Relaxed structures: BaMgB2O5

In BaMgB2O5, one Ba atom in 6 was replaced by Rb or La. All runs used one cell of 54 atoms, in which the atoms and the lattice relaxed.

BaMgB2O5 (C2), relaxed in r2SCAN (our DFT code):
{"group": "C2", "cell": {"a": 6.407, "b": 9.219, "c": 4.035, "beta": 97.76}, "sites": [["B", "4c", 0.1726, 0.696, 0.3743], ["Ba", "2a", 0, 0.0028, 0], ["Mg", "2b", 0, 0.4061, 0.5], ["O", "2b", 0, 0.7646, 0.5], ["O", "4c", 0.1979, 0.2821, 0.7796], ["O", "4c", 0.2068, 0.5514, 0.4129]]}

BaMgB2O5 (C2), relaxed in PBEsol (our DFT code):
{"group": "C2", "cell": {"a": 6.387, "b": 9.198, "c": 4.003, "beta": 97.62}, "sites": [["B", "4c", 0.1737, 0.6962, 0.3738], ["Ba", "2a", 0, 0.0014, 0], ["Mg", "2b", 0, 0.406, 0.5], ["O", "2b", 0, 0.7652, 0.5], ["O", "4c", 0.1977, 0.2825, 0.7863], ["O", "4c", 0.2103, 0.5512, 0.4171]]}

BaMgB2O5 (C2), relaxed in SG4 (VASP):
{"group": "C2", "cell": {"a": 6.381, "b": 9.201, "c": 4.021, "beta": 97.68}, "sites": [["B", "4c", 0.1737, 0.6961, 0.3738], ["Ba", "2a", 0, 0.0014, 0], ["Mg", "2b", 0, 0.4063, 0.5], ["O", "2b", 0, 0.7648, 0.5], ["O", "4c", 0.1975, 0.2828, 0.7841], ["O", "4c", 0.2097, 0.5511, 0.4148]]}

Rb substituting for Ba in BaMgB2O5 (C2), 1 in 6, spin-polarized, relaxed in r2SCAN (our DFT code):
{"group": "C2", "cell": {"a": 16.517, "b": 9.258, "c": 10.942, "beta": 121.19}, "sites": [["B", "4c", 0.0461, 0.4664, 0.2879], ["B", "4c", 0.0469, 0.9702, 0.7819], ["B", "4c", 0.1189, 0.4691, 0.5565], ["B", "4c", 0.1236, 0.973, 0.0522], ["B", "4c", 0.2128, 0.9714, 0.6144], ["B", "4c", 0.2196, 0.4736, 0.1163], ["Ba", "2b", 0, 0.1629, 0.5], ["Ba", "4c", 0.1653, 0.6658, 0.8361], ["Ba", "4c", 0.1674, 0.1641, 0.3316], ["Mg", "4c", 0.0833, 0.758, 0.4181], ["Mg", "4c", 0.085, 0.2615, 0.9135], ["Mg", "4c", 0.2458, 0.2617, 0.7491], ["O", "4c", 0.0258, 0.6087, 0.2715], ["O", "4c", 0.0265, 0.1136, 0.7631], ["O", "4c", 0.0279, 0.8843, 0.6691], ["O", "4c", 0.0294, 0.3793, 0.1775], ["O", "4c", 0.0851, 0.3982, 0.4235], ["O", "4c", 0.0877, 0.9042, 0.9178], ["O", "4c", 0.1334, 0.3846, 0.6675], ["O", "4c", 0.1372, 0.1184, 0.0658], ["O", "4c", 0.1376, 0.6129, 0.5712], ["O", "4c", 0.1468, 0.8915, 0.1686], ["O", "4c", 0.194, 0.8839, 0.503], ["O", "4c", 0.1949, 0.387, 0.002], ["O", "4c", 0.1963, 0.1159, 0.5969], ["O", "4c", 0.2165, 0.6186, 0.1042], ["O", "4c", 0.25, 0.9042, 0.7502], ["Rb", "2a", 0, 0.6621, 0]]}

Rb substituting for Ba in BaMgB2O5 (C2), 1 in 6, spin-polarized, relaxed in PBEsol (our DFT code):
{"group": "C2", "cell": {"a": 16.43, "b": 9.244, "c": 10.873, "beta": 121.0}, "sites": [["B", "4c", 0.0457, 0.1325, 0.7873], ["B", "4c", 0.0469, 0.6367, 0.2812], ["B", "4c", 0.1191, 0.1354, 0.0576], ["B", "4c", 0.1245, 0.6402, 0.5533], ["B", "4c", 0.2123, 0.6374, 0.1136], ["B", "4c", 0.2197, 0.1399, 0.6155], ["Ba", "2a", 0, 0.8316, 0], ["Ba", "4c", 0.1651, 0.3343, 0.336], ["Ba", "4c", 0.1671, 0.8324, 0.8312], ["Mg", "4c", 0.0832, 0.4243, 0.9183], ["Mg", "4c", 0.0851, 0.9285, 0.4128], ["Mg", "4c", 0.2455, 0.9287, 0.2488], ["O", "4c", 0.0241, 0.2752, 0.7703], ["O", "4c", 0.0253, 0.7804, 0.2611], ["O", "4c", 0.0289, 0.5501, 0.1681], ["O", "4c", 0.0304, 0.045, 0.6766], ["O", "4c", 0.0853, 0.064, 0.9239], ["O", "4c", 0.0881, 0.5707, 0.4182], ["O", "4c", 0.1321, 0.0505, 0.1687], ["O", "4c", 0.1391, 0.7862, 0.5674], ["O", "4c", 0.1394, 0.2795, 0.0734], ["O", "4c", 0.1467, 0.5589, 0.6706], ["O", "4c", 0.1944, 0.7824, 0.095], ["O", "4c", 0.1949, 0.5495, 0.002], ["O", "4c", 0.1962, 0.0532, 0.5006], ["O", "4c", 0.2152, 0.2857, 0.6026], ["O", "4c", 0.2498, 0.5699, 0.2503], ["Rb", "2b", 0, 0.3302, 0.5]]}

La substituting for Ba in BaMgB2O5 (C2), 1 in 6, relaxed in r2SCAN (our DFT code):
{"group": "C2", "cell": {"a": 16.703, "b": 9.171, "c": 10.929, "beta": 122.64}, "sites": [["B", "4c", 0.0441, 0.9691, 0.7786], ["B", "4c", 0.0466, 0.4761, 0.2711], ["B", "4c", 0.1167, 0.9648, 0.0513], ["B", "4c", 0.1226, 0.4749, 0.5477], ["B", "4c", 0.2042, 0.4673, 0.1132], ["B", "4c", 0.2142, 0.9707, 0.6117], ["Ba", "2b", 0, 0.1669, 0.5], ["Ba", "4c", 0.1667, 0.1659, 0.3349], ["Ba", "4c", 0.1668, 0.6618, 0.8319], ["La", "2a", 0, 0.6704, 0], ["Mg", "4c", 0.0825, 0.2573, 0.9202], ["Mg", "4c", 0.085, 0.7649, 0.412], ["Mg", "4c", 0.2448, 0.7586, 0.2492], ["O", "4c", 0.0244, 0.1138, 0.7645], ["O", "4c", 0.0265, 0.3901, 0.157], ["O", "4c", 0.0286, 0.8847, 0.6662], ["O", "4c", 0.0326, 0.6234, 0.2519], ["O", "4c", 0.0795, 0.8965, 0.9143], ["O", "4c", 0.0809, 0.4087, 0.4076], ["O", "4c", 0.1262, 0.8746, 0.1579], ["O", "4c", 0.1398, 0.6201, 0.565], ["O", "4c", 0.1414, 0.1073, 0.0729], ["O", "4c", 0.1442, 0.3873, 0.6616], ["O", "4c", 0.1734, 0.6088, 0.0935], ["O", "4c", 0.1928, 0.1145, 0.5976], ["O", "4c", 0.194, 0.3847, 0.0028], ["O", "4c", 0.198, 0.8878, 0.4975], ["O", "4c", 0.2467, 0.4001, 0.2516]]}

La substituting for Ba in BaMgB2O5 (C2), 1 in 6, relaxed in PBEsol (our DFT code):
{"group": "C2", "cell": {"a": 16.543, "b": 9.148, "c": 10.846, "beta": 122.22}, "sites": [["B", "4c", 0.0444, 0.9689, 0.778], ["B", "4c", 0.0464, 0.4759, 0.2704], ["B", "4c", 0.1166, 0.9638, 0.0519], ["B", "4c", 0.1226, 0.4749, 0.5483], ["B", "4c", 0.2042, 0.4669, 0.1124], ["B", "4c", 0.214, 0.9709, 0.6112], ["Ba", "2b", 0, 0.1681, 0.5], ["Ba", "4c", 0.1668, 0.1678, 0.3357], ["Ba", "4c", 0.1669, 0.6626, 0.8314], ["La", "2a", 0, 0.6707, 0], ["Mg", "4c", 0.0822, 0.2572, 0.921], ["Mg", "4c", 0.0849, 0.7657, 0.4116], ["Mg", "4c", 0.2452, 0.7591, 0.2485], ["O", "4c", 0.0236, 0.1142, 0.7633], ["O", "4c", 0.028, 0.3897, 0.1561], ["O", "4c", 0.0302, 0.8844, 0.665], ["O", "4c", 0.0303, 0.6236, 0.25], ["O", "4c", 0.08, 0.8956, 0.9142], ["O", "4c", 0.0809, 0.4081, 0.4076], ["O", "4c", 0.1244, 0.8726, 0.1581], ["O", "4c", 0.1415, 0.6207, 0.5662], ["O", "4c", 0.1424, 0.1068, 0.075], ["O", "4c", 0.1427, 0.3875, 0.6627], ["O", "4c", 0.1727, 0.6091, 0.0917], ["O", "4c", 0.1912, 0.1152, 0.5966], ["O", "4c", 0.1951, 0.3837, 0.0017], ["O", "4c", 0.1991, 0.8883, 0.4963], ["O", "4c", 0.2467, 0.3997, 0.2516]]}

La substituting for Ba in BaMgB2O5 (C2), 1 in 6, relaxed in SG4 (VASP):
{"group": "C2", "cell": {"a": 16.568, "b": 9.152, "c": 10.867, "beta": 122.4}, "sites": [["B", "4c", 0.0443, 0.6354, 0.278], ["B", "4c", 0.0466, 0.1425, 0.7703], ["B", "4c", 0.1165, 0.6305, 0.5519], ["B", "4c", 0.1226, 0.1419, 0.0482], ["B", "4c", 0.2038, 0.1335, 0.6123], ["B", "4c", 0.2142, 0.6378, 0.1113], ["Ba", "2a", 0, 0.8347, 0], ["Ba", "4c", 0.1668, 0.8344, 0.8358], ["Ba", "4c", 0.1669, 0.3291, 0.3314], ["La", "2b", 0, 0.3383, 0.5], ["Mg", "4c", 0.0823, 0.9234, 0.4209], ["Mg", "4c", 0.0852, 0.4321, 0.9112], ["Mg", "4c", 0.2451, 0.4254, 0.7481], ["O", "4c", 0.024, 0.7807, 0.2632], ["O", "4c", 0.0277, 0.0556, 0.6565], ["O", "4c", 0.0297, 0.5504, 0.1654], ["O", "4c", 0.0315, 0.2904, 0.7499], ["O", "4c", 0.0798, 0.5626, 0.4143], ["O", "4c", 0.0808, 0.0755, 0.9076], ["O", "4c", 0.1246, 0.5391, 0.658], ["O", "4c", 0.1408, 0.2878, 0.066], ["O", "4c", 0.1419, 0.7736, 0.575], ["O", "4c", 0.1433, 0.0543, 0.1627], ["O", "4c", 0.1722, 0.2756, 0.5914], ["O", "4c", 0.1919, 0.7822, 0.0967], ["O", "4c", 0.1947, 0.0502, 0.502], ["O", "4c", 0.199, 0.555, 0.9965], ["O", "4c", 0.2466, 0.0668, 0.7516]]}
